Relaxed structures: ScY on amorphous Al2O3

The learned potential PET-MAD made the oxide and the electrode by melting and quenching. DFT then relaxed the atoms toward forces of 0.1 eV/Å.

A periodic stack of oxide and electrode (Al58O87Sc21Y21), relaxed in r2SCAN:
187
Lattice="10.5 0 0 0 10.5 0 0 0 26.3503" pbc="T T T"
Al 3.064 6.389 0.087
O 6.422 3.776 0.23
O 6.529 6.272 0.318
O 9.247 5.116 0.353
Al 0.646 1.053 0.485
O 3.78 4.651 0.482
O 4.298 1.792 0.697
Al 6.062 2.122 0.677
Al 3.793 0.042 0.83
O 1.959 10.359 0.781
Al 3.11 3.098 0.878
Al 7.544 4.998 0.964
O 1.35 6.404 0.963
Al 6.021 7.878 1.039
Al 1.295 8.318 0.993
O 4.311 7.245 1.217
O 9.968 8.467 1.302
Al 10.393 5.687 1.623
O 5.225 9.861 1.651
O 10.475 1.688 2.053
O 6.547 1.801 2.411
O 8.25 10.063 2.396
O 2.285 8.415 2.515
O 2.658 2.992 2.586
O 7.446 4.574 2.63
O 6.906 7.822 2.573
O 0.464 4.511 2.823
O 9.271 6.445 2.79
Al 3.626 7.264 2.841
Al 8.695 8.18 2.801
Al 6.504 10.443 2.759
Al 9.532 0.528 3.095
Al 0.929 2.831 3.063
O 2.908 5.74 3.249
Al 6.645 3.261 3.506
O 0.367 10.084 3.728
Al 3.416 4.153 3.77
Al 1.578 8.906 4.023
Al 8.486 5.256 4.087
O 5.021 3.558 4.239
O 4.587 7.791 4.176
Al 1.187 5.603 4.271
O 6.25 9.864 4.357
Al 6.51 7.832 4.452
O 0.862 2.11 4.642
O 8.396 8.295 4.567
O 7.966 3.461 4.695
O 9.078 0.942 4.78
O 1.247 7.339 4.774
O 7.12 6.041 4.979
O 2.191 4.301 5.06
O 10.043 5.291 5.074
Al 0.261 0.471 5.429
O 2.504 9.601 5.365
Al 8.112 2.054 5.739
O 6.36 1.658 5.795
Al 4.158 8.52 5.797
Al 5.032 2.854 5.991
O 3.394 2.184 6.122
Al 1.698 2.878 6.071
Al 6.308 10.275 6.101
O 5.93 8.148 6.185
Al 8.796 8.718 6.234
O 10.49 9.304 6.194
Al 1.366 8.046 6.523
O 4.557 10.177 6.578
Al 6.957 5.501 6.73
Al 2.928 0.494 6.813
Al 10.125 5.188 6.816
O 3.102 7.509 6.795
O 1.149 1.205 6.859
O 5.737 4.151 6.957
O 0.761 3.874 7.318
O 8.675 1.848 7.387
O 8.516 4.739 7.363
O 0.472 6.64 7.437
Sc 6.633 7.988 8.111
Sc 8.229 10.494 8.498
Sc 10.322 2.35 8.57
Y 6.936 2.792 8.72
Sc 4.828 10.302 8.74
Sc 3.015 7.657 8.792
Sc 10.209 7.905 8.951
Sc 4.976 5.158 9.055
Sc 1.526 4.905 9.241
Sc 1.662 10.414 9.332
Sc 3.665 2.328 9.609
Y 8.24 5.56 9.562
Sc 9.868 0.324 10.937
Y 4.949 7.856 11.012
Y 6.46 0.659 11.286
Y 8.099 8.485 11.442
Sc 1.53 2.663 11.505
Sc 8.716 3.015 11.734
Sc 3.084 5.588 11.919
Y 1.056 8.232 11.909
Sc 10.252 5.592 12.142
Y 5.192 3.31 12.33
Y 3.329 10.43 12.369
Sc 6.954 5.866 12.64
Y 0.057 0.986 13.803
Y 5.672 8.46 14.169
Y 1.423 4.176 14.547
Y 7.175 1.065 14.733
Sc 8.359 4.295 14.742
Y 9.186 8.074 14.668
Sc 2.473 7.512 14.815
Y 3.62 1.652 15.03
Y 4.742 5.082 15.241
Sc 9.674 2.323 16.585
Y 1.057 9.826 16.625
Sc 0.199 6.12 16.856
Y 7.119 6.62 17.106
Y 4.549 9.676 17.059
Y 6.182 2.814 17.62
Y 8.159 9.963 17.78
Y 2.251 3.218 17.862
Sc 3.34 6.438 18.114
Al 0.073 0.849 18.894
O 1.351 10.072 18.895
O 3.858 8.62 19.002
O 3.012 4.756 19.178
O 6.901 8.062 19.165
O 0.696 2.466 19.386
Al 6.438 5.102 19.686
O 9.319 10.345 19.711
O 6.154 3.31 19.822
Al 0.591 6.435 19.808
Al 5.278 8.004 19.897
Al 2.425 9.26 19.952
O 4.887 6.239 20.081
Al 7.96 7.11 20.366
O 9.723 7.441 20.389
O 1.93 7.674 20.659
Al 3.667 4.839 20.81
Al 9.51 9.123 20.901
Al 0.769 3.233 20.962
O 5.336 9.263 21.126
O 7.232 0.986 21.298
O 2.489 3.408 21.316
O 0.334 4.995 21.27
O 7.236 5.781 21.348
Al 6.09 2.473 21.413
O 2.59 10.339 21.423
O 7.952 8.616 21.572
O 10.375 1.939 21.915
O 4.844 3.944 21.943
Al 6.847 9.891 21.997
O 4.685 1.405 22.088
O 0.02 9.632 22.194
Al 8.598 1.724 22.255
O 3.298 5.891 22.269
Al 2.458 7.403 22.326
Al 4.262 10.1 22.269
O 7.537 3.18 22.375
Al 3.513 2.644 22.531
Al 1.202 0.459 22.564
Al 7.398 4.878 22.877
Al 0.135 5.542 22.943
O 0.886 7.145 23.163
O 3.446 8.637 23.157
O 2.094 1.778 23.369
Al 4.357 5.105 23.48
O 5.84 9.945 23.454
O 8.473 0.601 23.58
O 8.982 5.295 23.636
Al 0.129 8.704 23.731
O 3.493 3.636 24.085
O 6.077 5.006 24.066
O 1.376 9.929 24.168
O 0.741 4.452 24.295
Al 1.872 3.095 24.54
Al 2.873 9.177 24.748
O 9.48 8.294 24.88
O 4.088 6.152 24.962
Al 9.6 4.42 25.093
Al 8.499 1.268 25.162
O 9.162 2.812 25.247
Al 6.034 10.036 25.179
O 4.253 9.974 25.541
O 6.798 1.064 25.805
Al 5.397 5.15 25.813
O 2.308 8.005 25.881
O 9.618 0.297 26.191
O 1.673 2.507 26.235
O 7.054 8.922 26.202
Al 8.933 9.086 26.281

A periodic stack of oxide and electrode (Al58O87Sc21Y21), relaxed in r2SCAN:
187
Lattice="10.5 0 0 0 10.5 0 0 0 26.8418" pbc="T T T"
O 3.584 5.316 0.004
O 9.857 7.336 0.155
O 5.561 10.347 0.245
O 6.447 4.077 0.273
Al 5.438 8.64 0.268
Al 4.747 4.066 0.47
O 0.012 1.652 0.689
O 7.19 8.163 0.653
Al 0.209 3.422 0.909
Al 2.056 5.344 0.94
Al 5.335 1.317 1.045
O 3.983 8.28 1.15
O 0.103 9.563 1.284
Al 7.493 3.567 1.549
O 1.832 3.696 1.712
O 6.987 1.801 1.753
O 9.256 3.922 1.814
O 1.333 6.611 1.937
Al 10.472 7.829 1.913
Al 0.321 0.6 2.152
O 4.428 4.104 2.275
Al 7.357 7.79 2.361
O 4.254 1.474 2.463
O 8.898 6.945 2.658
O 5.807 7.007 2.728
Al 3.043 2.882 2.754
Al 4.162 7.788 2.783
O 1.835 1.061 2.892
O 7.175 4.69 2.883
Al 7.704 0.698 2.97
Al 5.498 5.256 3.148
O 9.461 0.783 3.247
O 7.188 9.427 3.163
Al 9.012 5.16 3.31
Al 3.332 0.312 3.427
O 3.396 6.424 3.577
Al 1.542 6.517 3.778
O 0.577 8.122 3.758
O 3.841 9.169 3.845
O 0.332 5.083 3.852
O 2.596 3.269 4.533
O 7.431 1.36 4.568
O 5.396 5.358 4.882
O 3.755 0.797 5.049
Al 0.897 3.83 5.012
Al 7.175 9.148 4.968
O 8.456 5.003 5.101
Al 9.285 1.053 5.157
Al 10.49 8.919 5.217
O 9.992 2.722 5.259
O 8.822 9.617 5.297
O 2.027 6.385 5.519
O 7.096 7.529 5.495
Al 6.969 5.809 5.577
Al 3.851 6.177 5.606
Al 4.12 9.517 5.703
O 0.391 0.128 5.77
Al 3.582 2.351 5.835
O 5.923 10.041 5.897
Al 6.543 1.273 6.109
O 4.451 7.769 6.237
O 5.313 2.609 6.367
Al 9.165 3.931 6.437
O 0.421 4.616 6.591
O 10.49 7.945 6.687
O 8.181 1.103 6.926
Al 0.942 6.401 6.911
O 2.817 9.761 6.897
O 3.879 4.98 6.989
O 2.422 2.049 7.112
Al 1.493 0.46 7.178
O 6.579 5.596 7.274
Sc 9.197 9.76 7.536
Al 5.352 4.098 7.641
Sc 6.126 7.738 7.572
Sc 0.246 4.293 8.847
Y 3.118 9.095 8.956
Y 8.225 2.006 9.084
Sc 7.661 5.33 9.078
Y 3.115 5.565 9.107
Sc 2.803 2.119 9.151
Sc 0.184 7.591 9.248
Sc 0.29 0.244 10.219
Sc 8.139 8.804 10.171
Sc 5.526 0.272 10.517
Y 5.246 3.703 10.777
Y 5.58 7.416 11.152
Y 9.681 5.892 11.613
Sc 2.242 7.358 11.77
Y 1.774 3.659 11.923
Y 2.829 0.194 12.223
Y 8.03 3.284 12.549
Sc 7.511 10.46 12.723
Sc 10.258 8.845 12.776
Sc 4.993 1.988 13.631
Y 4.182 5.511 13.787
Sc 10.26 1.258 13.856
Y 7.555 6.538 13.932
Y 5.145 8.962 14.515
Y 1.017 6.451 14.757
Sc 2.348 2.815 15.156
Y 1.828 9.821 15.513
Sc 8.911 9.136 15.629
Y 7.456 1.537 15.678
Sc 9.712 4.019 15.797
Sc 5.283 4.06 16.314
Y 4.365 0.995 17.207
Y 7.528 6.04 17.244
Sc 3.77 7.373 17.185
Sc 2.145 4.565 17.708
Y 0.037 1.564 17.853
Y 0.019 7.384 17.924
Y 6.962 9.011 18.566
Sc 7.146 2.838 18.698
Al 9.938 4.423 18.853
O 9.042 2.652 19.462
Y 5.162 5.634 19.528
O 3.686 7.475 19.64
O 2.869 4.797 19.749
Al 2.128 6.485 19.896
O 5.293 9.954 19.871
O 0.826 7.782 19.954
O 5.625 2.443 20.15
O 0.812 2.011 20.443
Al 8.401 6.686 20.378
O 7.843 8.427 20.639
Al 3.983 8.975 20.555
Al 1.656 3.689 20.666
O 2.499 10.028 20.663
O 10.023 10.377 20.735
Al 5.973 0.815 20.787
Al 0.891 9.258 20.818
Al 9.541 1.704 20.877
O 7.041 5.642 20.88
O 3.143 2.525 21.03
O 7.72 0.784 21.052
Al 2.134 1.151 21.273
Al 8.511 9.761 21.481
Al 4.677 3.207 21.557
O 4.658 5.031 21.692
O 2.216 6.492 21.809
O 9.431 6.629 22.009
O 4.238 8.401 22.241
O 5.166 0.583 22.36
O 6.406 3.222 22.428
Al 6.443 5.082 22.426
Al 0.647 6.965 22.508
O 0.709 8.735 22.513
O 9.484 2.422 22.556
Al 3.931 6.54 22.595
O 1.446 3.719 22.651
O 1.358 0.807 22.83
O 8.873 9.913 23.209
Al 7.948 2.922 23.264
O 5.758 6.486 23.301
O 4.226 3.091 23.396
Al 0.661 2.297 23.624
O 7.972 4.719 23.557
Al 4.553 9.662 23.629
Al 0.172 10.096 23.626
Al 5.365 1.774 23.709
Al 8.927 6.177 23.66
Al 2.775 3.98 23.834
O 3.298 5.704 24.134
O 0.124 6.323 24.192
O 6.299 9.305 24.219
O 7.123 1.6 24.25
Al 6.365 7.542 24.508
Al 7.744 10.427 24.506
O 4.248 0.709 24.62
O 10.308 1.156 24.74
O 3.505 8.608 24.733
O 8.089 7.291 24.832
O 2.051 2.753 24.935
O 0.52 9.247 25.16
Al 3.635 6.722 25.607
Al 3.103 1.506 25.721
Al 2.159 9.033 25.78
Al 0.439 6.461 25.923
O 5.327 7.286 25.893
O 8.65 9.982 25.975
O 2.002 7.245 26.201
Al 0.019 0.221 26.283
Al 8.537 8.256 26.343
O 2.097 0.213 26.387
O 0.661 4.865 26.695
O 4.271 2.397 26.819

A periodic stack of oxide and electrode (Al58O87Sc21Y21), relaxed in r2SCAN:
187
Lattice="10.5 0 0 0 10.5 0 0 0 27.1672" pbc="T T T"
Al 3.83 1.284 0.048
O 4.713 2.815 0.011
O 5.809 7.562 0.152
O 5.272 0.025 0.327
Al 2.24 5.544 0.362
Al 4.623 8.884 0.466
Al 9.998 9.909 0.456
Al 9.425 5.469 0.557
Al 7.005 0.13 0.742
Al 6.279 3.218 0.684
O 8.894 3.739 0.71
O 7.288 1.832 1.039
O 0.59 5.31 0.991
O 2.564 7.189 1.011
O 10.058 1.035 1.061
O 1.375 9.55 1.099
O 8.285 6.625 1.151
Al 6.562 6.403 1.347
Al 1.413 0.919 1.52
O 5.812 4.782 1.565
O 9.701 8.678 1.631
O 2.726 4.509 1.79
O 3.203 1.306 1.894
Al 9.123 2.335 1.884
O 4.258 8.939 2.203
O 7.072 9.616 2.239
Al 8.27 8.15 2.493
Al 0.997 4.45 2.64
Al 4.26 4.779 2.563
Al 3.158 7.613 2.609
O 0.547 2.645 2.693
O 6.794 7.172 2.917
Al 0.439 8.985 2.898
O 0.958 0.134 3.228
O 4.313 6.419 3.243
Al 5.555 9.652 3.243
Al 3.833 1.844 3.426
O 8.331 2.147 3.433
O 9.972 4.922 3.428
O 1.698 7.837 3.609
O 5.354 0.894 3.664
O 4.598 3.466 3.706
O 9.427 8.476 3.926
Al 0.771 1.551 4.191
O 2.016 5.071 4.178
Al 6.97 1.577 4.332
Al 5.815 6.963 4.348
O 2.441 2.164 4.553
O 5.317 8.65 4.666
Al 1.517 6.629 4.938
Al 9.817 4.777 5.136
O 7.48 0.119 5.165
O 5.818 5.501 5.314
Al 2.289 3.769 5.392
Al 5.237 3.87 5.377
O 7.449 7.297 5.494
Al 9.131 7.824 5.505
O 10.326 6.506 5.623
O 10.488 1.034 5.664
O 6.509 2.689 5.654
O 0.65 3.914 6.034
Al 8.949 0.334 6.086
O 8.384 4.591 6.118
O 3.76 3.879 6.354
O 2.281 6.781 6.471
Y 6.435 9.153 6.556
Al 7.07 5.912 6.681
O 9.045 9.138 6.718
Al 7.703 3.2 7.101
O 8.497 1.534 7.334
O 6.412 4.433 7.682
Sc 3.121 7.99 7.793
Y 0.779 5.511 7.929
Y 0.469 1.476 8.009
Sc 4.426 4.476 8.308
O 0.738 3.448 8.75
Sc 9.169 8.405 8.759
Sc 7.447 5.196 9.468
Y 5.898 8.102 9.55
Y 7.656 1.104 9.597
Y 4.071 0.62 9.665
Al 9.561 3.553 9.691
Sc 1.304 9.305 10.331
Sc 3.267 6.391 10.42
Y 1.958 3.487 10.661
Al 10.236 1.187 11.161
Y 10.309 6.312 11.247
Sc 5.147 3.539 11.498
Sc 8.67 9.227 11.952
Sc 4.005 8.765 12.164
Y 6.471 6.541 12.368
Y 8.324 3.362 12.47
Y 2.324 0.943 12.839
Sc 6.031 0.637 13.062
Sc 3.182 5.784 13.225
Sc 1.092 8.491 13.36
Sc 0.788 3.815 14.03
Sc 9.772 0.815 14.185
Y 9.215 6.665 14.509
Sc 4.088 2.975 14.613
Y 3.602 9.195 15.377
Y 7.296 2.653 15.545
Sc 7.444 9.365 15.497
Y 5.906 5.991 15.654
Y 1.914 6.264 15.928
Sc 1.596 1.484 16.26
Sc 0.139 9.05 16.414
Sc 9.621 4.468 16.73
Y 5.139 0.909 17.27
Y 9.01 0.892 17.928
Y 3.458 4.024 17.895
Sc 8.413 7.298 18.186
Sc 6.794 4.5 18.388
Y 4.692 7.277 18.371
O 8.823 5.204 18.602
Al 1.205 6.636 18.599
Y 2.237 10.105 19.041
O 1.114 8.209 19.514
Al 9.848 4.499 19.846
O 0.127 2.861 20.038
O 0.695 5.589 20.093
O 8.245 8.01 20.188
O 8.788 0.628 20.255
O 2.94 3.98 20.288
Al 4.77 4.831 20.541
Al 1.815 2.678 20.746
O 6.487 5.904 20.66
O 2.018 0.945 20.843
Al 9.253 2.169 20.957
O 8.531 3.859 20.973
Al 8.777 9.513 20.994
Al 1.141 8.207 21.238
Al 2.025 5.324 21.325
O 3.687 6.147 21.344
Al 7.116 7.435 21.547
O 2.706 9.018 21.544
Al 7.232 4.765 21.81
O 10.378 9.292 21.824
O 5.748 3.776 21.95
O 5.534 8.099 22.074
O 1.415 3.724 22.233
O 1.358 6.791 22.239
Al 3.825 7.732 22.226
Al 2.872 0.301 22.297
O 7.638 9.226 22.308
O 3.515 2.07 22.595
O 9.634 2.008 22.654
O 7.849 6.154 22.805
Al 6.075 9.655 23.042
Al 5.259 2.418 23.062
O 4.371 10.212 23.069
O 6.665 1.222 23.368
Al 0.005 3.333 23.647
Al 2.804 3.484 23.602
Al 0.103 9.473 23.58
Al 8.41 1.371 23.848
O 10.262 5.109 23.796
O 1.618 10.447 23.826
O 2.579 5.26 23.891
Al 1.064 6.366 23.989
O 3.442 7.846 23.981
O 10.214 7.722 24.069
Al 8.934 6.317 24.288
O 9.174 10.297 24.287
O 4.491 3.391 24.374
O 1.459 2.683 24.533
Al 3.994 9.518 24.746
O 5.765 9.043 24.792
O 9.038 2.711 24.88
Al 3.456 6.339 25.036
O 5.275 6.057 25.063
Al 1.985 1.146 25.224
O 7.918 7.567 25.19
O 3.695 0.709 25.408
Al 6.2 7.472 25.502
Al 8.912 8.98 25.493
Al 4.956 4.238 25.83
O 1.706 6.792 25.774
O 9.062 5.406 25.953
Al 8.436 3.769 26.107
O 0.12 9.072 26.173
O 6.705 3.958 26.273
O 3.509 5.112 26.417
O 3.397 8.839 26.371
Al 1.728 8.323 26.9
O 8.259 9.906 26.879
O 1.944 1.355 26.977
